Relaxed crystal structures

Zn2Sc2O5 (R3m), relaxed in HSE06:
{"group": "R3m", "cell": {"a": 3.343, "c": 34.119}, "sites": [["Zn", "3a", 0, 0, 0], ["Zn", "3a", 0, 0, 0.1606], ["Sc", "3a", 0, 0, 0.4138], ["Sc", "3a", 0, 0, 0.58], ["O", "3a", 0, 0, 0.0808], ["O", "3a", 0, 0, 0.2182], ["O", "3a", 0, 0, 0.3517], ["O", "3a", 0, 0, 0.4762], ["O", "3a", 0, 0, 0.9425]]}

Sr2La2O5 (Cmce), relaxed in HSE06:
{"group": "Cmce", "cell": {"a": 12.24, "b": 6.814, "c": 6.849}, "sites": [["Sr", "8d", 0.2065, 0, 0], ["La", "8f", 0, 0.1681, 0.6677], ["O", "4a", 0, 0, 0], ["O", "16g", 0.1295, 0.158, 0.3488]]}

Sr2La2O5 (Cmcm), relaxed in HSE06:
{"group": "Cmcm", "cell": {"a": 3.529, "b": 11.918, "c": 14.908}, "sites": [["Sr", "4a", 0, 0, 0], ["Sr", "4c", 0, 0.5125, 0.25], ["La", "8f", 0, 0.2627, 0.1153], ["O", "4c", 0, 0.1578, 0.25], ["O", "8f", 0, 0.3514, 0.5438], ["O", "8f", 0, 0.1042, 0.6435]]}

Sr2La2O5 (Cmcm), relaxed in PBE0:
{"group": "Cmcm", "cell": {"a": 3.529, "b": 11.919, "c": 14.906}, "sites": [["Sr", "4a", 0, 0, 0], ["Sr", "4c", 0, 0.5124, 0.25], ["La", "8f", 0, 0.2628, 0.1153], ["O", "4c", 0, 0.1578, 0.25], ["O", "8f", 0, 0.3514, 0.5438], ["O", "8f", 0, 0.1041, 0.6436]]}

Sr2La2O5 (Cmce), relaxed in PBE0:
{"group": "Cmce", "cell": {"a": 12.24, "b": 6.815, "c": 6.85}, "sites": [["Sr", "8d", 0.2065, 0, 0], ["La", "8f", 0, 0.168, 0.6676], ["O", "4a", 0, 0, 0], ["O", "16g", 0.1295, 0.1579, 0.3488]]}

Sr2Al2O5 (Ima2), relaxed in HSE06:
{"group": "Ima2", "cell": {"a": 14.859, "b": 5.544, "c": 5.413}, "sites": [["Sr", "8c", 0.1112, 0.0137, 0], ["Al", "4a", 0, 0, 0.4963], ["Al", "4b", 0.25, 0.5735, 0.0258], ["O", "4b", 0.25, 0.6703, 0.3345], ["O", "8c", 0.0072, 0.7478, 0.2474], ["O", "8c", 0.1417, 0.0487, 0.4855]]}

Sr2Al2O5 (Pbca), relaxed in HSE06:
{"group": "Pbca", "cell": {"a": 9.518, "b": 10.519, "c": 9.845}, "sites": [["Sr", "8c", 0.0072, 0.2417, 0.0052], ["Sr", "8c", 0.2505, 0.2284, 0.2432], ["Al", "8c", 0.0436, 0.0318, 0.7312], ["Al", "8c", 0.2263, 0.5046, 0.9599], ["O", "8c", 0.0071, 0.688, 0.7338], ["O", "8c", 0.0894, 0.054, 0.3529], ["O", "8c", 0.1167, 0.5503, 0.3749], ["O", "8c", 0.1859, 0.0643, 0.6179], ["O", "8c", 0.2384, 0.6696, 0.9837]]}
